Relaxed structures: amorphous Fe60Co24B16

A learned potential made each cell by melting and quenching, and DFT then relaxed it at 0 K.

A cell of the glass, with its volume free (16 B, 24 Co and 60 Fe atoms), relaxed in r2SCAN:
100
Lattice="10.2322 0 0 0 10.2322 0 0 0 10.2322" pbc="T T T"
Fe 6.529 4.231 0.131
Fe 2.703 5.879 0.139
Co 5.167 6.294 0.145
Fe 7.618 6.793 0.124
B 6.107 8.174 0.09
Fe 0.154 6.21 0.154
Fe 3.796 8.375 0.228
Co 7.343 1.306 0.312
B 1.55 7.812 0.423
Co 5.63 10.044 0.463
Fe 1.044 3.978 0.715
Fe 0.874 1.486 0.839
Fe 3.446 0.92 0.883
Fe 4.188 3.9 1.024
Co 8.701 4.751 1.148
Fe 7.945 9.162 1.089
B 2.48 2.661 1.495
Fe 0.104 8.851 1.592
Fe 5.542 2.049 1.746
B 9.747 2.939 1.784
Fe 7.694 2.889 2.148
Fe 4.026 6.47 2.144
Fe 9.251 0.855 2.242
Fe 1.359 6.567 2.217
Fe 6.104 8.046 2.164
Co 2.579 8.55 2.177
Fe 6.383 5.51 2.345
Fe 8.728 6.891 2.284
Co 2.555 4.528 2.558
Co 4.605 10.102 2.621
Fe 1.711 0.329 2.813
Fe 6.905 0.51 2.988
Fe 10.15 4.794 2.964
Fe 3.582 2.047 3.163
Fe 1.08 2.674 3.15
B 4.279 8.232 3.285
B 9.221 2.694 3.525
B 0.103 9.556 3.539
Co 5.781 3.444 3.623
Fe 8.404 9.004 3.715
B 5.35 6.881 3.858
Fe 8.03 4.515 4.018
Co 0.17 7.479 3.991
Fe 4.245 5.096 4.082
Fe 2.921 7.137 4.391
Fe 7.501 7.027 4.51
B 6.227 5.404 4.589
Fe 5.777 8.926 4.563
Fe 3.365 9.82 4.609
Fe 1.665 4.941 4.65
Fe 9.54 0.838 4.781
Fe 5.38 1.429 4.784
Co 1.751 1.426 5.008
Co 3.5 3.226 5.09
Fe 7.695 2.466 5.151
Fe 10.181 3.221 5.3
Co 9.682 5.649 5.357
Fe 1.067 9.262 5.429
Co 7.407 0.063 5.796
B 3.515 1.312 5.832
Fe 5.178 6.653 6.026
Fe 5.695 3.944 6.085
Co 1.352 6.873 6.257
Fe 9.278 7.945 6.429
B 0.427 1.338 6.534
Fe 3.242 5.166 6.518
Fe 7.701 5.427 6.509
Fe 3.251 8.268 6.502
B 0.954 4.778 6.59
Fe 4.991 10.092 6.602
B 6.401 1.763 6.655
Fe 6.933 8.097 6.695
Fe 1.98 2.912 6.91
Fe 2.322 0.333 7.267
Co 4.468 2.248 7.33
Fe 8.574 1.43 7.432
Co 9.593 3.667 7.482
Co 10.17 9.86 7.587
Fe 10.032 6.085 7.854
Co 6.928 3.257 8.056
B 8.173 7.028 8.14
Fe 6.16 6.022 8.249
Co 3.711 6.644 8.245
Co 6.428 0.673 8.336
B 3.146 8.886 8.439
Co 1.708 4.737 8.523
Fe 5.218 8.446 8.468
Fe 0.601 1.879 8.617
Co 1.632 7.57 8.586
Fe 4.395 4.373 8.681
Co 4.034 0.351 8.927
Co 8.243 5.066 8.944
Fe 7.532 8.965 8.869
B 10.092 4.421 9.316
Fe 9.757 8.22 9.38
Fe 2.709 2.627 9.503
Fe 5.244 2.246 9.618
Fe 1.658 9.828 9.773
Fe 9.371 0.309 9.856
Fe 8.975 2.803 10.001

A cell of the glass, with its volume free (16 B, 24 Co and 60 Fe atoms), relaxed in r2SCAN:
100
Lattice="10.2222 0 0 0 10.2222 0 0 0 10.2222" pbc="T T T"
Fe 2.154 9.981 0.042
Co 9.039 8.025 0.208
B 4.644 0.896 0.521
Fe 5.851 5.229 0.548
Fe 2.761 1.952 0.817
Fe 0.843 4.085 0.849
Fe 8.435 5.618 0.815
Fe 0.321 1.58 0.937
Fe 6.658 1.772 0.868
Co 0.458 6.419 0.88
Co 4.552 7.589 1.152
Fe 8.483 0.366 1.445
Fe 3.539 4.197 1.386
Co 2.12 7.959 1.421
Fe 8.7 3.188 1.624
Fe 0.19 9.236 1.639
B 6.275 6.771 1.689
Fe 6.03 9.92 1.755
Fe 7.617 8.149 1.945
Co 3.718 9.757 2.102
Co 4.531 1.886 2.413
Fe 6.061 3.659 2.359
Co 1.713 2.989 2.745
Co 2.001 5.768 2.65
Fe 4.66 5.857 2.755
Fe 1.704 0.471 2.861
B 3.41 7.653 2.919
Fe 9.545 7.101 3.03
Fe 7.355 5.747 3.054
Fe 9.75 1.549 3.247
Co 7.135 1.648 3.265
Fe 9.734 4.521 3.547
Fe 5.555 8.103 3.474
Fe 1.399 8.245 3.713
Fe 7.896 9.645 3.694
B 10.097 9.735 3.786
Fe 3.566 3.955 3.903
Co 5.341 0.195 4.085
B 5.599 4.652 4.126
B 7.698 7.572 4.089
B 1.598 4.552 4.176
Fe 3.205 1.507 4.408
Co 3.379 9.149 4.464
Fe 3.251 6.534 4.733
Co 5.463 2.66 4.809
Fe 7.49 4.121 4.809
Fe 0.889 2.69 5.002
Fe 0.722 6.235 4.997
Fe 6.115 6.417 5.036
B 9.058 2.838 5.098
B 7.469 2.146 5.182
Co 1.179 0.239 5.311
Fe 8.973 0.741 5.354
Fe 9.526 8.491 5.424
Fe 8.504 6.287 5.582
B 3.625 3.139 5.801
Co 7.099 8.643 5.783
Fe 6.371 0.708 6.128
Co 2.121 4.526 6.141
Fe 4.716 4.904 6.16
Co 4.579 7.84 6.229
Fe 1.833 8.322 6.234
Fe 3.873 0.158 6.407
Co 9.694 4.339 6.454
B 7.045 4.953 6.564
Co 2.356 2.035 6.805
Co 10.028 1.809 7.201
Co 4.866 2.418 7.199
Fe 7.709 2.871 7.184
Co 0.129 6.738 7.2
Fe 2.759 6.408 7.339
Fe 6.474 6.733 7.389
B 0.028 8.88 7.368
Fe 8.323 0.012 7.505
B 1.022 3.444 7.452
Fe 1.533 0.049 7.712
Fe 5.948 9.082 7.871
Fe 8.504 7.928 8.027
Fe 3.356 8.82 8.102
Fe 5.794 4.421 8.231
Fe 3.147 3.838 8.298
Fe 8.283 5.351 8.261
Fe 6.229 1.277 8.684
Fe 0.979 5.195 8.703
Fe 3.652 1.084 8.78
Fe 4.612 6.738 8.834
Fe 1.317 2.078 9.089
Co 9.666 3.564 9.07
Fe 1.136 7.92 9.085
B 9.666 6.491 9.282
Fe 10 9.939 9.323
Fe 8.603 1.618 9.462
B 4.252 4.836 9.651
Fe 7.334 3.621 9.816
Co 7.412 9.689 9.777
Fe 6.692 7.404 9.863
B 3.172 8.015 9.934
Co 4.806 9.336 9.884
Fe 4.838 2.889 10.014
Fe 2.675 5.976 10.208

A cell of the glass, with its volume free (16 B, 24 Co and 60 Fe atoms), relaxed in r2SCAN:
100
Lattice="10.2115 0 0 0 10.2115 0 0 0 10.2115" pbc="T T T"
Fe 9.545 9.241 0.141
Fe 6.983 9.34 0.129
B 4.832 10.001 0.098
Co 4.163 2.088 0.43
Fe 0.092 6.892 0.538
B 9.985 1.275 0.812
Fe 3.316 4.295 0.826
B 1.463 8.709 0.87
Co 1.654 2.294 1.129
Fe 5.951 3.541 1.136
Fe 0.8 4.576 1.067
B 6.749 7.366 1.148
Fe 3.133 0.198 1.302
Fe 5.062 5.974 1.328
Fe 8.88 3.026 1.395
Fe 2.49 6.716 1.448
Fe 7.907 5.364 1.59
Fe 4.804 8.466 1.645
Co 8.126 0.614 1.668
Fe 5.619 0.825 1.985
Fe 8.758 7.786 2.216
Fe 0.427 10.097 2.204
B 0.78 7.861 2.311
Fe 3.802 2.608 2.603
Fe 6.85 9.039 2.581
B 2.163 1.212 2.853
Fe 0.113 5.933 2.911
Fe 2.504 8.875 2.932
Co 7.1 2.816 2.989
Fe 2.528 4.776 3.039
Co 0.907 2.899 3.217
Fe 6.427 6.704 3.157
Co 5.053 4.591 3.378
Co 4.023 6.929 3.405
B 8.691 9.621 3.412
Fe 9.238 1.475 3.565
B 8.37 6.121 3.611
Fe 9.133 4.068 3.772
Fe 3.875 0.558 3.887
Fe 1.81 6.849 4.159
Co 5.159 8.868 4.219
Fe 6.883 0.52 4.279
Fe 0.168 8.557 4.294
Co 1.254 0.502 4.434
Co 5.468 2.467 4.621
Fe 2.789 2.842 4.73
Fe 7.897 7.953 4.676
Co 7.112 4.955 4.936
Fe 1.16 4.625 5.188
Fe 7.914 2.539 5.302
Co 3.558 5.493 5.269
Fe 2.857 8.814 5.307
Fe 9.547 6.179 5.375
B 5.205 4.269 5.504
Fe 5.464 6.885 5.478
Fe 8.884 10.179 5.523
Fe 0.204 2.322 5.664
B 9.206 4.156 5.867
Fe 4.843 0.66 6.106
B 9.516 8.084 6.21
Co 6.651 9.157 6.194
Fe 2.504 1.061 6.278
B 4.7 8.744 6.374
Fe 1.443 7.089 6.612
Co 0.678 9.572 6.607
Co 4.025 3.02 6.785
B 1.942 3.114 6.768
Fe 6.418 3.208 7.026
B 9.437 0.886 7.302
Fe 5.345 5.32 7.302
Fe 7.292 0.974 7.369
Fe 2.821 4.984 7.361
Fe 7.952 5.171 7.35
Fe 0.39 4.541 7.458
Co 3.928 7.232 7.496
Fe 8.898 2.89 7.555
Fe 6.812 7.385 7.637
Fe 2.878 9.309 7.619
B 5.326 1.673 7.847
Co 0.97 1.667 7.897
Co 9.628 6.852 7.921
Fe 8.591 9.084 7.888
Fe 5.364 9.599 8.237
B 0.078 10.095 8.476
Fe 3.554 1.119 8.699
Co 0.985 8.331 8.866
Fe 4.895 3.581 8.974
Co 2.394 3.354 9.061
Fe 1.593 5.947 9.208
Co 8.758 1.06 9.381
Co 3.948 5.791 9.415
Fe 7.563 3.292 9.467
Fe 0.09 2.906 9.622
Fe 9.194 5.045 9.567
Fe 6.525 5.481 9.552
Co 5.485 7.672 9.626
Fe 6.225 1.336 9.695
Co 8.092 7.222 9.765
Fe 1.435 0.37 9.878
Fe 3.209 8.338 9.882

A cell of the glass, with its volume free (16 B, 24 Co and 60 Fe atoms), relaxed in r2SCAN:
100
Lattice="10.2073 0 0 0 10.2073 0 0 0 10.2073" pbc="T T T"
Co 8.037 2.651 0.041
Fe 9.541 0.849 0.075
Fe 4.298 1.012 0.066
Fe 1.813 1.904 0.078
Fe 3.421 3.584 0.118
Fe 5.085 5.438 0.09
Co 1.216 4.313 0.249
Fe 6.441 7.762 0.422
Co 8.622 6.945 0.499
Fe 0.663 6.429 0.79
Fe 3.976 7.588 0.85
Fe 0.138 8.807 0.942
Fe 7.166 4.802 1.168
Fe 9.873 3.037 1.377
Fe 2.713 9.651 1.369
Fe 3 5.644 1.637
B 2.027 7.648 1.729
Fe 7.795 9.425 1.728
Fe 6.176 1.735 1.877
Fe 5.168 9.575 2.002
Fe 3.579 1.8 2.107
Fe 1.051 0.988 2.188
Fe 4.859 4.028 2.195
B 7.522 6.673 2.166
Fe 9.252 5.238 2.304
Fe 2.028 3.631 2.436
Fe 5.397 6.472 2.371
Co 8.698 1.261 2.595
B 9.703 9.73 2.715
Co 9.234 7.618 2.785
Fe 7.706 3.309 3.089
Fe 1.134 5.859 3.272
Co 3.346 7.61 3.388
Fe 1.077 8.555 3.38
Co 6.863 8.043 3.522
B 4.652 0.903 3.61
Co 0.106 2.922 3.612
Fe 2.832 10.119 3.803
Fe 6.674 0.563 3.864
Co 7.042 5.554 3.925
Fe 5.432 2.871 4.23
Fe 3.61 5.254 4.155
Co 0.271 0.665 4.359
Fe 2.469 2.164 4.385
B 5.299 6.827 4.39
Fe 8.603 9.416 4.513
Fe 4.915 9.068 4.558
Fe 9.271 4.524 4.82
Co 9.077 6.933 5.04
B 7.157 3.838 5.098
Fe 8.274 1.921 5.185
Co 1.629 4.225 5.279
Co 1.533 6.731 5.317
B 2.651 8.566 5.281
Co 0.571 8.904 5.632
Fe 4.45 1.096 5.702
Fe 5.51 5.141 5.897
Fe 4.076 7.189 5.906
Fe 6.729 7.54 5.912
Fe 0.266 2.445 6.004
Fe 3.814 3.513 6.055
Co 6.655 10.152 6.105
Fe 2.058 0.322 6.32
B 9.85 0.385 6.337
B 2.217 2.398 6.541
Fe 7.789 5.223 6.551
Fe 6.318 2.733 6.673
B 0.026 7.395 6.739
Co 8.679 8.801 6.894
Fe 0.071 5.353 6.984
Fe 2.869 5.599 6.986
Fe 4.281 9.213 7.032
Co 2.045 7.985 7.303
Fe 8.909 3.155 7.68
Fe 8.256 0.801 7.82
Fe 5.482 0.908 8.075
Co 0.801 1.545 8.109
Fe 1.627 3.789 8.119
Co 5.422 6.629 8.121
Fe 6.543 8.906 8.133
Co 3.443 2.096 8.157
Fe 4.525 4.246 8.169
Fe 7.953 6.905 8.15
Fe 0.347 9.51 8.191
B 3.671 7.623 8.359
B 7.011 2.27 8.598
Fe 6.882 4.391 8.559
Co 2.736 10.149 8.734
Co 10.125 7.293 8.752
B 0.96 5.653 8.916
Fe 2.924 5.888 9.351
B 10.152 2.875 9.461
Fe 9.186 4.893 9.479
Fe 8.488 9.007 9.496
Co 4.683 9.052 9.532
B 7.058 6.003 9.688
Fe 2.014 8.149 9.729
Co 6.735 0.391 10.065
Fe 5.669 2.93 10.084
B 1.231 10.15 10.09
